Relaxed structures from a DFT study of Ni at the coincidence interface of Cu(111) with bcc Ta(110)

They can include metastable forms and reference structures, such as a clean host or a free molecule. Learned potentials proposed many of the starting structures, and made any amorphous part.

A periodic cell (Cu97NiTa40), relaxed in r2SCAN with the first 24 atoms held:
138
Lattice="7.5846 4.379 0 -2.5282 8.7579 0 0.9129 1.7468 23.9855" pbc="T T T"
Ta 0.338 3.872 20.048
Ta 3.619 4.77 20.002
Ta 6.896 5.652 20.015
Ta 4.634 7.392 20.05
Ta -0.975 8.268 20.037
Ta 0.043 10.903 19.997
Ta 3.338 11.817 20.033
Ta 1.357 6.507 20.109
Ta 2.33 9.189 20.098
Ta 5.619 10.016 20.083
Cu 1.108 2.26 22.237
Cu 2.27 4.449 22.222
Cu 5.094 4.63 22.236
Cu 1.385 11.192 22.22
Cu 3.554 6.615 22.31
Cu 6.22 6.824 22.319
Cu 0.084 9.008 22.298
Cu 5.026 13.202 22.303
Cu 4.904 8.844 22.408
Cu 3.815 10.988 22.425
Cu 6.289 11.154 22.401
Cu 7.389 9.021 22.455
Cu 1.112 6.769 22.619
Cu 2.482 8.844 22.604
Cu 2.813 2.088 0.338
Cu 0.255 2.042 0.415
Cu 4.069 4.247 0.405
Cu 6.594 4.236 0.395
Cu -0.966 8.669 0.377
Cu 2.811 10.813 0.419
Cu 1.527 4.208 0.503
Cu 5.316 6.418 0.508
Cu 1.539 8.648 0.508
Cu 4.081 8.6 0.516
Cu 5.356 10.839 0.456
Cu -1.024 4.24 0.594
Cu 2.81 6.382 0.557
Cu 0.252 6.46 0.602
Cu 1.564 1.341 2.47
Cu 2.824 3.514 2.502
Cu 5.35 3.519 2.488
Cu 6.614 5.699 2.512
Cu 1.544 10.099 2.512
Cu 4.064 10.084 2.529
Cu 5.348 12.288 2.493
Cu 0.277 3.499 2.559
Cu -1.017 5.704 2.603
Cu 1.526 5.686 2.589
Cu 4.072 5.687 2.562
Cu 0.263 7.912 2.571
Cu 2.787 7.883 2.571
Cu 5.309 7.875 2.597
Cu 0.302 0.599 4.562
Cu 1.558 2.784 4.575
Cu 4.087 2.787 4.567
Cu 0.255 4.964 4.633
Cu 2.803 4.968 4.605
Cu 5.351 4.973 4.575
Cu 1.52 7.15 4.639
Cu 4.047 7.15 4.643
Cu -1.003 7.16 4.635
Cu 6.596 7.158 4.607
Cu 2.797 9.338 4.609
Cu 0.282 9.357 4.598
Cu 4.08 11.539 4.575
Cu 5.303 9.341 4.65
Cu 0.288 2.058 6.626
Cu 2.817 2.054 6.639
Cu 4.081 4.249 6.617
Cu 6.623 4.24 6.615
Cu 1.53 4.251 6.648
Cu 2.815 10.783 6.637
Cu 0.256 6.42 6.717
Cu 2.783 6.422 6.706
Cu 5.34 6.433 6.658
Cu -0.983 8.614 6.678
Cu 1.536 8.595 6.693
Cu 4.045 8.597 6.739
Cu 6.578 8.62 6.693
Cu 5.314 10.792 6.716
Cu 2.797 3.558 8.646
Ni 6.623 5.698 8.623
Cu 2.829 12.242 8.606
Cu 1.51 1.338 8.691
Cu 0.282 3.511 8.702
Cu 4.094 5.733 8.696
Cu 1.539 10.046 8.694
Cu 5.3 12.254 8.748
Cu -0.986 5.706 8.803
Cu 1.538 5.692 8.802
Cu 0.269 7.884 8.782
Cu 5.362 7.89 8.781
Cu 4.047 10.031 8.832
Cu 2.798 7.852 8.87
Cu 5.398 4.903 10.567
Cu 1.501 11.582 10.583
Cu 6.71 7.037 10.734
Cu 1.618 2.854 10.776
Cu 0.168 9.449 10.758
Cu 5.282 13.68 10.787
Cu 0.303 4.869 10.878
Cu 2.974 5.083 10.861
Cu -1.036 7.24 10.871
Cu 5.418 9.429 10.935
Cu 3.915 11.449 10.906
Cu 1.436 7.069 10.962
Cu 4.26 7.244 10.952
Cu 2.618 9.266 10.977
Ta 0.939 1.718 13.103
Ta 1.934 4.337 13.135
Ta 5.256 5.258 13.072
Ta 6.25 7.888 13.137
Ta 1.75 11.331 13.088
Ta -0.306 6.101 13.171
Ta 2.951 6.96 13.184
Ta 0.724 8.696 13.153
Ta 3.996 9.589 13.187
Ta 5.021 12.226 13.152
Ta 0.322 3.908 15.433
Ta 3.612 4.77 15.398
Ta 6.891 5.666 15.396
Ta -0.944 8.278 15.436
Ta 0.07 10.901 15.387
Ta 3.355 11.792 15.419
Ta 1.336 6.528 15.472
Ta 4.612 7.401 15.452
Ta 2.349 9.159 15.467
Ta 5.625 10.033 15.468
Ta 0.955 1.712 17.716
Ta 1.968 4.343 17.731
Ta 5.245 5.216 17.715
Ta 1.703 11.344 17.719
Ta 4.999 12.223 17.747
Ta -0.309 6.08 17.795
Ta 2.969 6.974 17.781
Ta 6.258 7.838 17.757
Ta 0.699 8.713 17.77
Ta 3.981 9.602 17.792

A periodic cell (Cu97NiTa40), relaxed in r2SCAN with the first 24 atoms held:
138
Lattice="7.5846 4.379 0 -2.5282 8.7579 0 0.9129 1.7468 23.9855" pbc="T T T"
Ta 0.338 3.872 20.048
Ta 3.619 4.77 20.002
Ta 6.896 5.652 20.015
Ta 4.634 7.392 20.05
Ta -0.975 8.268 20.037
Ta 0.043 10.903 19.997
Ta 3.338 11.817 20.033
Ta 1.357 6.507 20.109
Ta 2.33 9.189 20.098
Ta 5.619 10.016 20.083
Cu 1.108 2.26 22.237
Cu 2.27 4.449 22.222
Cu 5.094 4.63 22.236
Cu 1.385 11.192 22.22
Cu 3.554 6.615 22.31
Cu 6.22 6.824 22.319
Cu 0.084 9.008 22.298
Cu 5.026 13.202 22.303
Cu 4.904 8.844 22.408
Cu 3.815 10.988 22.425
Cu 6.289 11.154 22.401
Cu 7.389 9.021 22.455
Cu 1.112 6.769 22.619
Cu 2.482 8.844 22.604
Cu 2.807 2.089 0.341
Cu 0.25 2.044 0.417
Cu 4.063 4.248 0.405
Cu 6.588 4.238 0.396
Cu -0.973 8.671 0.381
Cu 2.805 10.814 0.419
Cu 1.523 4.211 0.504
Cu 5.312 6.421 0.508
Cu 4.076 8.602 0.516
Cu 1.532 8.65 0.508
Cu 5.35 10.841 0.458
Cu -1.028 4.243 0.594
Cu 2.805 6.385 0.557
Cu 0.246 6.463 0.602
Cu 1.553 1.345 2.476
Cu 2.815 3.518 2.505
Cu 5.34 3.521 2.489
Cu 6.605 5.702 2.514
Cu 1.532 10.102 2.515
Cu 4.051 10.087 2.53
Cu 5.336 12.29 2.498
Cu 0.269 3.505 2.56
Cu -1.028 5.709 2.604
Cu 1.516 5.693 2.59
Cu 4.064 5.691 2.56
Cu 0.251 7.918 2.575
Cu 2.776 7.888 2.57
Cu 5.301 7.88 2.596
Cu 0.287 0.603 4.567
Cu 1.547 2.791 4.578
Cu 4.07 2.79 4.573
Cu 0.241 4.973 4.633
Cu 2.789 4.975 4.604
Cu 5.336 4.977 4.575
Cu -1.02 7.167 4.642
Cu 1.503 7.159 4.643
Cu 4.032 7.157 4.635
Cu 6.584 7.163 4.604
Cu 2.778 9.342 4.614
Cu 5.288 9.346 4.65
Cu 0.265 9.362 4.61
Cu 4.061 11.539 4.579
Cu 0.28 2.066 6.624
Cu 6.598 4.236 6.612
Cu 1.514 4.261 6.646
Cu 4.061 4.255 6.62
Cu 5.315 6.444 6.643
Cu 2.788 10.782 6.649
Cu 2.799 2.058 6.657
Cu 0.235 6.434 6.725
Cu 2.761 6.433 6.699
Cu -1.008 8.62 6.698
Cu 1.511 8.604 6.712
Cu 4.022 8.603 6.736
Cu 6.561 8.627 6.689
Cu 5.291 10.796 6.719
Cu 6.601 5.699 8.62
Cu 2.788 12.228 8.617
Cu 1.505 1.339 8.726
Cu 0.266 3.53 8.697
Cu 2.77 3.57 8.652
Cu 4.057 5.745 8.686
Cu 1.5 10.04 8.739
Cu -1.008 5.714 8.802
Cu 1.512 5.712 8.797
Cu 0.241 7.904 8.822
Cu 5.333 7.909 8.774
Cu 4.019 10.039 8.837
Cu 5.274 12.246 8.761
Cu 2.773 7.864 8.871
Cu 5.345 4.904 10.566
Cu 1.437 11.579 10.608
Cu 6.676 7.047 10.729
Cu 1.573 2.848 10.774
Cu 2.934 5.102 10.847
Cu 5.244 13.685 10.808
Cu 0.285 4.877 10.872
Cu -1.06 7.247 10.875
Cu 4.239 7.262 10.943
Ni 0.119 9.449 10.886
Cu 5.401 9.441 10.932
Cu 3.875 11.458 10.918
Cu 1.414 7.088 10.965
Cu 2.589 9.279 10.98
Ta 0.955 1.7 13.104
Ta 1.939 4.325 13.127
Ta 5.285 5.256 13.069
Ta 6.264 7.89 13.131
Ta 0.744 8.714 13.133
Ta 1.778 11.332 13.096
Ta -0.291 6.103 13.169
Ta 2.962 6.943 13.18
Ta 4.002 9.578 13.187
Ta 5.029 12.212 13.151
Ta 0.333 3.904 15.427
Ta 3.62 4.766 15.392
Ta 6.9 5.66 15.399
Ta 4.624 7.397 15.449
Ta -0.938 8.277 15.437
Ta 0.084 10.894 15.388
Ta 3.367 11.786 15.424
Ta 1.344 6.524 15.468
Ta 2.362 9.155 15.471
Ta 5.636 10.029 15.466
Ta 0.959 1.708 17.715
Ta 1.971 4.34 17.73
Ta 5.248 5.215 17.713
Ta 1.707 11.342 17.72
Ta 5.003 12.221 17.748
Ta -0.304 6.08 17.793
Ta 2.973 6.972 17.776
Ta 6.264 7.837 17.755
Ta 0.704 8.71 17.769
Ta 3.986 9.599 17.792

A periodic cell (Cu97NiTa40), relaxed in r2SCAN with the first 24 atoms held:
138
Lattice="7.5846 4.379 0 -2.5282 8.7579 0 0.9129 1.7468 23.9855" pbc="T T T"
Ta 0.338 3.872 20.048
Ta 3.619 4.77 20.002
Ta 6.896 5.652 20.015
Ta 4.634 7.392 20.05
Ta -0.975 8.268 20.037
Ta 0.043 10.903 19.997
Ta 3.338 11.817 20.033
Ta 1.357 6.507 20.109
Ta 2.33 9.189 20.098
Ta 5.619 10.016 20.083
Cu 1.108 2.26 22.237
Cu 2.27 4.449 22.222
Cu 5.094 4.63 22.236
Cu 1.385 11.192 22.22
Cu 3.554 6.615 22.31
Cu 6.22 6.824 22.319
Cu 0.084 9.008 22.298
Cu 5.026 13.202 22.303
Cu 4.904 8.844 22.408
Cu 3.815 10.988 22.425
Cu 6.289 11.154 22.401
Cu 7.389 9.021 22.455
Cu 1.112 6.769 22.619
Cu 2.482 8.844 22.604
Cu 2.825 2.093 0.339
Cu 0.266 2.047 0.416
Cu 6.605 4.241 0.395
Cu 4.08 4.251 0.405
Cu -0.954 8.674 0.376
Cu 2.823 10.817 0.418
Cu 1.538 4.214 0.504
Cu 5.327 6.422 0.511
Cu 4.092 8.604 0.517
Cu 1.55 8.652 0.509
Cu 5.368 10.843 0.456
Cu -1.013 4.243 0.597
Cu 2.82 6.387 0.558
Cu 0.263 6.463 0.605
Cu 1.586 1.35 2.469
Cu 2.846 3.523 2.503
Cu 5.373 3.528 2.487
Cu 6.635 5.708 2.514
Cu 1.567 10.107 2.511
Cu 4.086 10.091 2.53
Cu 5.371 12.296 2.492
Cu 0.297 3.508 2.563
Cu -0.996 5.711 2.609
Cu 1.545 5.694 2.594
Cu 4.092 5.695 2.565
Cu 0.284 7.92 2.573
Cu 2.807 7.89 2.573
Cu 5.329 7.883 2.602
Cu 0.335 0.613 4.56
Cu 1.591 2.798 4.575
Cu 4.12 2.8 4.565
Cu 0.283 4.973 4.643
Cu 2.83 4.978 4.611
Cu 5.381 4.986 4.576
Cu -0.971 7.172 4.637
Cu 1.55 7.159 4.645
Cu 4.076 7.16 4.647
Cu 6.625 7.169 4.613
Cu 2.83 9.349 4.61
Cu 0.315 9.369 4.596
Cu 4.114 11.55 4.572
Cu 5.335 9.35 4.659
Cu 0.335 2.079 6.624
Cu 2.863 2.07 6.635
Cu 4.12 4.264 6.619
Cu 6.665 4.256 6.609
Cu 2.859 10.798 6.633
Cu 1.566 4.261 6.662
Cu 0.296 6.432 6.723
Cu 2.821 6.433 6.714
Cu 5.371 6.449 6.663
Cu -0.941 8.629 6.676
Cu 1.578 8.609 6.693
Cu 6.616 8.628 6.715
Cu 5.356 10.805 6.716
Cu 4.087 8.606 6.75
Cu 6.682 5.729 8.642
Cu 2.878 12.257 8.602
Cu 1.58 1.359 8.686
Cu 0.328 3.531 8.743
Cu 2.844 3.572 8.652
Cu 4.13 5.742 8.713
Cu 1.593 10.061 8.691
Cu 5.357 12.262 8.746
Cu -0.939 5.72 8.812
Cu 1.586 5.707 8.811
Cu 0.319 7.898 8.784
Cu 5.414 7.901 8.827
Cu 4.097 10.042 8.825
Cu 2.847 7.864 8.871
Cu 5.476 4.937 10.583
Cu 1.574 11.613 10.574
Cu 1.679 2.865 10.788
Cu 0.232 9.473 10.753
Cu 5.354 13.701 10.786
Cu 0.347 4.882 10.88
Cu 3.033 5.089 10.889
Ni 6.785 7.054 10.852
Cu -0.987 7.261 10.875
Cu 5.461 9.438 10.943
Cu 3.972 11.454 10.885
Cu 1.476 7.075 10.96
Cu 4.31 7.251 10.97
Cu 2.66 9.27 10.968
Ta 0.944 1.73 13.102
Ta 1.923 4.349 13.14
Ta 5.215 5.242 13.08
Ta 6.238 7.861 13.11
Ta 0.714 8.683 13.149
Ta 1.706 11.317 13.079
Ta 5.016 12.236 13.143
Ta -0.326 6.096 13.171
Ta 2.951 6.968 13.189
Ta 3.993 9.603 13.184
Ta 0.316 3.906 15.431
Ta 3.602 4.771 15.406
Ta 6.882 5.666 15.392
Ta -0.954 8.277 15.434
Ta 0.065 10.9 15.393
Ta 3.346 11.791 15.409
Ta 1.328 6.529 15.472
Ta 4.605 7.401 15.455
Ta 2.343 9.16 15.465
Ta 5.617 10.033 15.463
Ta 0.953 1.71 17.715
Ta 1.962 4.342 17.732
Ta 5.242 5.215 17.714
Ta 1.7 11.343 17.717
Ta 4.994 12.224 17.746
Ta -0.315 6.08 17.793
Ta 2.966 6.974 17.783
Ta 6.256 7.837 17.755
Ta 0.695 8.711 17.769
Ta 3.979 9.601 17.787

A periodic cell (Cu97NiTa40), relaxed in r2SCAN with the first 24 atoms held:
138
Lattice="7.5846 4.379 0 -2.5282 8.7579 0 0.9129 1.7468 23.9855" pbc="T T T"
Ta 0.338 3.872 20.048
Ta 3.619 4.77 20.002
Ta 6.896 5.652 20.015
Ta 4.634 7.392 20.05
Ta -0.975 8.268 20.037
Ta 0.043 10.903 19.997
Ta 3.338 11.817 20.033
Ta 1.357 6.507 20.109
Ta 2.33 9.189 20.098
Ta 5.619 10.016 20.083
Cu 1.108 2.26 22.237
Cu 2.27 4.449 22.222
Cu 5.094 4.63 22.236
Cu 1.385 11.192 22.22
Cu 3.554 6.615 22.31
Cu 6.22 6.824 22.319
Cu 0.084 9.008 22.298
Cu 5.026 13.202 22.303
Cu 4.904 8.844 22.408
Cu 3.815 10.988 22.425
Cu 6.289 11.154 22.401
Cu 7.389 9.021 22.455
Cu 1.112 6.769 22.619
Cu 2.482 8.844 22.604
Cu 2.829 2.083 0.34
Cu 0.27 2.037 0.416
Cu 4.084 4.241 0.407
Cu 6.61 4.231 0.395
Cu -0.949 8.665 0.377
Cu 2.827 10.808 0.419
Cu 1.541 4.203 0.502
Cu 5.331 6.412 0.511
Cu 1.555 8.642 0.511
Cu 4.097 8.594 0.515
Cu 5.374 10.833 0.456
Cu -1.008 4.233 0.598
Cu 2.825 6.376 0.557
Cu 0.269 6.453 0.606
Cu 1.594 1.332 2.47
Cu 2.852 3.505 2.504
Cu 5.381 3.51 2.489
Cu 6.643 5.689 2.515
Cu 1.576 10.09 2.513
Cu 4.095 10.074 2.527
Cu 5.38 12.277 2.491
Cu 0.304 3.488 2.563
Cu -0.986 5.692 2.608
Cu 1.555 5.674 2.595
Cu 4.1 5.676 2.567
Cu 0.296 7.902 2.575
Cu 2.818 7.872 2.574
Cu 5.337 7.863 2.602
Cu 0.347 0.584 4.56
Cu 1.599 2.77 4.576
Cu 4.131 2.776 4.567
Cu 0.297 4.946 4.643
Cu 2.845 4.952 4.616
Cu 5.393 4.96 4.582
Cu -0.955 7.145 4.635
Cu 1.567 7.131 4.647
Cu 6.634 7.14 4.615
Cu 0.329 9.344 4.596
Cu 2.843 9.326 4.609
Cu 4.127 11.525 4.571
Cu 4.088 7.132 4.653
Cu 5.347 9.323 4.653
Cu 0.343 2.04 6.628
Cu 2.877 2.038 6.631
Cu 4.139 4.232 6.633
Cu 6.68 4.221 6.612
Cu 2.875 10.774 6.634
Cu 1.586 4.226 6.66
Cu 0.318 6.395 6.723
Cu 2.845 6.393 6.737
Cu 5.384 6.412 6.678
Cu -0.923 8.595 6.672
Cu 1.597 8.573 6.687
Cu 4.1 8.575 6.74
Cu 6.631 8.594 6.706
Cu 5.375 10.77 6.707
Cu 2.905 12.231 8.624
Cu 0.353 3.494 8.722
Cu 2.868 3.532 8.654
Cu 6.686 5.668 8.665
Cu 1.613 10.019 8.675
Cu -0.933 10.082 8.68
Cu 5.382 12.22 8.732
Cu -0.92 5.675 8.808
Cu 1.607 5.66 8.826
Cu 4.173 5.687 8.771
Cu 0.339 7.854 8.776
Cu 5.419 7.868 8.804
Cu 4.112 10.004 8.807
Cu 2.865 7.817 8.873
Cu 1.613 11.555 10.559
Ni 5.517 4.854 10.707
Cu 0.263 9.43 10.727
Cu 1.721 2.837 10.795
Cu 6.788 7.005 10.773
Cu 5.399 13.657 10.773
Cu 0.348 4.834 10.896
Cu 3.062 5.041 10.909
Cu -0.978 7.213 10.86
Cu 5.461 9.392 10.933
Cu 4.013 11.405 10.859
Cu 1.476 7.03 10.966
Cu 4.325 7.197 10.973
Cu 2.686 9.222 10.964
Ta 0.929 1.741 13.099
Ta 5.197 5.263 13.063
Ta 6.233 7.893 13.146
Ta 0.698 8.701 13.14
Ta 1.706 11.339 13.068
Ta 4.994 12.254 13.128
Ta 1.917 4.36 13.151
Ta -0.33 6.107 13.17
Ta 2.934 6.992 13.189
Ta 3.998 9.615 13.182
Ta 0.308 3.918 15.437
Ta 3.591 4.78 15.411
Ta 6.882 5.675 15.393
Ta -0.961 8.289 15.429
Ta 0.059 10.91 15.387
Ta 3.337 11.806 15.402
Ta 1.319 6.543 15.474
Ta 4.598 7.416 15.454
Ta 2.336 9.173 15.46
Ta 5.61 10.047 15.465
Ta 0.951 1.714 17.715
Ta 1.959 4.347 17.734
Ta 5.239 5.22 17.713
Ta 1.697 11.348 17.714
Ta 4.992 12.229 17.741
Ta -0.318 6.087 17.794
Ta 2.962 6.98 17.782
Ta 6.252 7.841 17.759
Ta 0.692 8.718 17.766
Ta 3.974 9.608 17.789

A periodic cell (Cu97NiTa40), relaxed in r2SCAN with the first 24 atoms held:
138
Lattice="7.5846 4.379 0 -2.5282 8.7579 0 0.9129 1.7468 23.9855" pbc="T T T"
Ta 0.338 3.872 20.048
Ta 3.619 4.77 20.002
Ta 6.896 5.652 20.015
Ta 4.634 7.392 20.05
Ta -0.975 8.268 20.037
Ta 0.043 10.903 19.997
Ta 3.338 11.817 20.033
Ta 1.357 6.507 20.109
Ta 2.33 9.189 20.098
Ta 5.619 10.016 20.083
Cu 1.108 2.26 22.237
Cu 2.27 4.449 22.222
Cu 5.094 4.63 22.236
Cu 1.385 11.192 22.22
Cu 3.554 6.615 22.31
Cu 6.22 6.824 22.319
Cu 0.084 9.008 22.298
Cu 5.026 13.202 22.303
Cu 4.904 8.844 22.408
Cu 3.815 10.988 22.425
Cu 6.289 11.154 22.401
Cu 7.389 9.021 22.455
Cu 1.112 6.769 22.619
Cu 2.482 8.844 22.604
Cu 2.818 2.092 0.338
Cu 0.261 2.046 0.415
Cu 6.6 4.24 0.394
Cu 4.074 4.251 0.405
Cu -0.96 8.673 0.377
Cu 2.816 10.816 0.418
Cu 1.532 4.213 0.504
Cu 5.321 6.422 0.509
Cu 4.086 8.603 0.516
Cu 1.544 8.651 0.509
Cu 5.362 10.842 0.456
Cu -1.019 4.243 0.596
Cu 2.815 6.386 0.558
Cu 0.257 6.463 0.604
Cu 1.575 1.349 2.47
Cu 2.836 3.522 2.502
Cu 5.362 3.526 2.486
Cu 6.626 5.706 2.51
Cu 1.555 10.106 2.512
Cu 4.072 10.089 2.528
Cu 5.359 12.293 2.493
Cu 0.287 3.507 2.56
Cu -1.008 5.71 2.608
Cu 1.535 5.694 2.592
Cu 4.083 5.694 2.563
Cu 0.273 7.919 2.575
Cu 2.796 7.889 2.573
Cu 5.318 7.882 2.599
Cu 0.32 0.608 4.559
Cu 1.577 2.798 4.572
Cu 4.104 2.798 4.566
Cu 0.27 4.974 4.639
Cu 2.818 4.979 4.608
Cu 5.368 4.983 4.573
Cu -0.987 7.169 4.642
Cu 1.533 7.159 4.648
Cu 4.058 7.159 4.644
Cu 6.61 7.167 4.604
Cu 2.81 9.346 4.611
Cu 0.298 9.367 4.601
Cu 4.096 11.545 4.571
Cu 5.316 9.347 4.653
Cu 0.318 2.075 6.613
Cu 2.841 2.068 6.637
Cu 6.647 4.246 6.603
Cu 4.103 4.264 6.617
Cu 2.836 10.793 6.634
Cu 1.553 4.266 6.653
Cu 0.278 6.43 6.732
Cu 2.798 6.434 6.72
Cu 5.351 6.448 6.651
Cu -0.961 8.623 6.686
Cu 1.553 8.606 6.703
Cu 4.057 8.605 6.746
Cu 6.596 8.628 6.696
Cu 5.334 10.799 6.717
Cu 2.823 3.575 8.646
Cu 6.655 5.711 8.617
Cu 2.854 12.247 8.602
Cu 1.553 1.355 8.691
Cu 0.314 3.538 8.704
Cu 4.107 5.745 8.705
Cu 1.566 10.059 8.696
Cu -0.962 5.715 8.809
Cu 1.564 5.715 8.841
Cu 0.303 7.888 8.809
Cu 5.377 7.911 8.788
Cu 4.067 10.04 8.832
Cu 5.336 12.251 8.753
Cu 2.808 7.859 8.899
Cu 5.433 4.921 10.574
Cu 1.534 11.608 10.578
Cu 6.742 7.059 10.744
Cu 1.65 2.863 10.78
Cu 0.206 9.459 10.756
Cu 5.319 13.688 10.794
Cu 0.332 4.886 10.881
Cu 3.001 5.099 10.88
Cu -1.001 7.253 10.879
Cu 5.443 9.442 10.943
Cu 3.943 11.455 10.901
Cu 4.28 7.258 10.952
Cu 2.635 9.272 10.979
Ni 1.452 7.064 11.082
Ta 0.943 1.725 13.101
Ta 1.934 4.347 13.139
Ta 5.243 5.244 13.079
Ta 6.241 7.883 13.14
Ta 0.721 8.687 13.146
Ta 1.731 11.325 13.081
Ta -0.302 6.104 13.169
Ta 2.944 6.968 13.165
Ta 4.001 9.602 13.188
Ta 5.021 12.231 13.154
Ta 0.32 3.905 15.431
Ta 3.609 4.768 15.402
Ta 6.888 5.665 15.394
Ta 4.607 7.402 15.449
Ta -0.948 8.28 15.441
Ta 0.071 10.898 15.386
Ta 3.352 11.791 15.415
Ta 1.333 6.529 15.473
Ta 2.35 9.16 15.469
Ta 5.627 10.035 15.467
Ta 0.955 1.71 17.714
Ta 1.966 4.343 17.731
Ta 5.243 5.215 17.713
Ta 1.702 11.343 17.72
Ta 4.998 12.223 17.747
Ta -0.311 6.08 17.796
Ta 2.97 6.974 17.779
Ta 6.257 7.836 17.756
Ta 0.699 8.712 17.77
Ta 3.98 9.601 17.79

A periodic cell (Cu97NiTa40), relaxed in r2SCAN with the first 24 atoms held:
138
Lattice="7.5846 4.379 0 -2.5282 8.7579 0 0.9129 1.7468 23.9855" pbc="T T T"
Ta 0.338 3.872 20.048
Ta 3.619 4.77 20.002
Ta 6.896 5.652 20.015
Ta 4.634 7.392 20.05
Ta -0.975 8.268 20.037
Ta 0.043 10.903 19.997
Ta 3.338 11.817 20.033
Ta 1.357 6.507 20.109
Ta 2.33 9.189 20.098
Ta 5.619 10.016 20.083
Cu 1.108 2.26 22.237
Cu 2.27 4.449 22.222
Cu 5.094 4.63 22.236
Cu 1.385 11.192 22.22
Cu 3.554 6.615 22.31
Cu 6.22 6.824 22.319
Cu 0.084 9.008 22.298
Cu 5.026 13.202 22.303
Cu 4.904 8.844 22.408
Cu 3.815 10.988 22.425
Cu 6.289 11.154 22.401
Cu 7.389 9.021 22.455
Cu 1.112 6.769 22.619
Cu 2.482 8.844 22.604
Cu 2.82 2.087 0.339
Cu 0.262 2.04 0.415
Cu 4.075 4.245 0.405
Cu 6.601 4.234 0.395
Cu -0.958 8.668 0.377
Cu 2.819 10.811 0.418
Cu 1.533 4.207 0.503
Cu 5.323 6.416 0.509
Cu 1.546 8.646 0.509
Cu 4.088 8.597 0.515
Cu 5.364 10.837 0.456
Cu -1.017 4.237 0.596
Cu 2.816 6.38 0.557
Cu 0.26 6.457 0.604
Cu 1.579 1.339 2.47
Cu 2.838 3.512 2.503
Cu 5.365 3.516 2.486
Cu 6.628 5.695 2.512
Cu 1.559 10.097 2.511
Cu 4.078 10.079 2.526
Cu 5.364 12.284 2.492
Cu 0.289 3.496 2.561
Cu -1.003 5.699 2.607
Cu 1.538 5.682 2.593
Cu 4.085 5.683 2.564
Cu 0.278 7.909 2.574
Cu 2.8 7.878 2.571
Cu 5.321 7.87 2.599
Cu 0.325 0.595 4.557
Cu 1.58 2.782 4.574
Cu 4.108 2.785 4.567
Cu 0.275 4.957 4.641
Cu 2.821 4.963 4.612
Cu 5.37 4.968 4.577
Cu 1.54 7.142 4.646
Cu 4.063 7.143 4.646
Cu -0.979 7.154 4.639
Cu 6.612 7.151 4.609
Cu 2.817 9.333 4.606
Cu 0.304 9.354 4.598
Cu 4.103 11.531 4.567
Cu 5.324 9.333 4.651
Cu 0.32 2.055 6.617
Cu 2.847 2.051 6.638
Cu 4.106 4.245 6.626
Cu 6.652 4.229 6.602
Cu 2.844 10.778 6.629
Cu 1.558 4.242 6.661
Cu 0.288 6.408 6.729
Cu 2.807 6.411 6.726
Cu 5.351 6.426 6.662
Cu -0.955 8.607 6.677
Cu 1.563 8.588 6.691
Cu 4.069 8.589 6.737
Cu 6.602 8.607 6.701
Cu 5.343 10.782 6.713
Cu 6.656 5.688 8.626
Cu 2.863 12.227 8.6
Cu 0.319 3.511 8.713
Cu 2.832 3.554 8.663
Cu 4.105 5.714 8.741
Cu 1.576 10.034 8.686
Cu -0.97 10.094 8.686
Cu 5.342 12.233 8.744
Cu -0.951 5.691 8.808
Cu 1.584 5.675 8.846
Cu 0.305 7.87 8.783
Cu 5.382 7.884 8.793
Cu 4.078 10.02 8.821
Cu 2.828 7.842 8.869
Cu 5.442 4.879 10.591
Cu 1.554 11.571 10.571
Cu 0.212 9.441 10.746
Cu 1.67 2.853 10.783
Cu 6.747 7.03 10.757
Cu 5.337 13.675 10.785
Cu 0.336 4.859 10.889
Cu -1.004 7.229 10.87
Cu 5.447 9.403 10.935
Cu 3.968 11.427 10.886
Ni 3.027 5.045 10.997
Cu 1.472 7.053 10.962
Cu 4.28 7.215 10.959
Cu 2.652 9.255 10.97
Ta 0.943 1.718 13.102
Ta 1.941 4.352 13.12
Ta 5.205 5.261 13.079
Ta 6.248 7.887 13.147
Ta 0.72 8.699 13.147
Ta 1.733 11.334 13.077
Ta 5.004 12.24 13.147
Ta -0.32 6.106 13.171
Ta 2.946 6.971 13.186
Ta 4.005 9.604 13.183
Ta 0.321 3.911 15.43
Ta 3.606 4.777 15.408
Ta 6.883 5.669 15.392
Ta -0.95 8.284 15.433
Ta 0.07 10.903 15.387
Ta 3.347 11.795 15.413
Ta 1.329 6.534 15.473
Ta 4.611 7.41 15.458
Ta 2.346 9.163 15.463
Ta 5.622 10.04 15.468
Ta 0.954 1.712 17.714
Ta 1.963 4.343 17.729
Ta 5.245 5.217 17.716
Ta 1.702 11.345 17.717
Ta 4.995 12.225 17.744
Ta -0.312 6.084 17.794
Ta 2.967 6.976 17.781
Ta 6.258 7.839 17.758
Ta 0.696 8.716 17.771
Ta 3.98 9.603 17.79
